Relaxed crystal structures

Cu3TaS4 (P-43m), relaxed in r2SCANh:
{"group": "P-43m", "cell": {"a": 5.509}, "sites": [["Ta", "1a", 0, 0, 0], ["Cu", "3d", 0.5, 0, 0], ["S", "4e", 0.2409, 0.2409, 0.2409]]}

Cu3PS4 (P-43m), relaxed in r2SCANh:
{"group": "P-43m", "cell": {"a": 5.699}, "sites": [["P", "1a", 0, 0, 0], ["Cu", "3d", 0.5, 0, 0], ["S", "4e", 0.2089, 0.2089, 0.2089]]}

Cu3PS4 (P-43m), relaxed in r2SCANh:
{"group": "P-43m", "cell": {"a": 5.165}, "sites": [["P", "1a", 0, 0, 0], ["Cu", "3c", 0, 0.5, 0.5], ["S", "4e", 0.2333, 0.2333, 0.2333]]}

Cu4WS5 (F-43m), relaxed in r2SCANh:
{"group": "F-43m", "cell": {"a": 9.85}, "sites": [["W", "4a", 0, 0, 0], ["S", "4b", 0.5, 0.5, 0.5], ["S", "16e", 0.129, 0.129, 0.129], ["Cu", "16e", 0.3704, 0.3704, 0.3704]]}
